Relaxed structures: Nb2Ni

In Nb2Ni, every Nb atom was replaced by V, Mo or W. Each began in the structure of Nb2Ni, and the atoms and the lattice relaxed within its symmetry.

Nb2Ni (I4/mcm), relaxed in PBEsol (Quantum ESPRESSO):
{"group": "I4/mcm", "cell": {"a": 6.157, "c": 4.816}, "sites": [["Nb", "8h", 0.1579, 0.3421, 0.5], ["Ni", "4a", 0, 0, 0.25]]}

V2Ni (I4/mcm), relaxed in PBEsol (Quantum ESPRESSO):
{"group": "I4/mcm", "cell": {"a": 5.702, "c": 4.565}, "sites": [["Ni", "4a", 0, 0, 0.25], ["V", "8h", 0.153, 0.347, 0.5]]}

Mo2Ni (I4/mcm), relaxed in PBEsol (Quantum ESPRESSO):
{"group": "I4/mcm", "cell": {"a": 5.892, "c": 4.737}, "sites": [["Mo", "8h", 0.1517, 0.3483, 0.5], ["Ni", "4a", 0, 0, 0.25]]}

W2Ni (I4/mcm), relaxed in PBEsol (Quantum ESPRESSO):
{"group": "I4/mcm", "cell": {"a": 5.946, "c": 4.705}, "sites": [["Ni", "4a", 0, 0, 0.25], ["W", "8h", 0.1578, 0.3422, 0.5]]}

Mo2Ni (I4/mcm), held on the lattice of Nb2Ni, relaxed in r2SCAN (VASP):
{"group": "I4/mcm", "cell": {"a": 6.201, "c": 4.856}, "sites": [["Mo", "8h", 0.1459, 0.3541, 0.5], ["Ni", "4a", 0, 0, 0.25]]}

Mo2Ni (I4/mcm), held on the lattice of Nb2Ni, relaxed in PBEsol (Quantum ESPRESSO):
{"group": "I4/mcm", "cell": {"a": 6.157, "c": 4.816}, "sites": [["Mo", "8h", 0.1487, 0.3513, 0.5], ["Ni", "4a", 0, 0, 0.25]]}
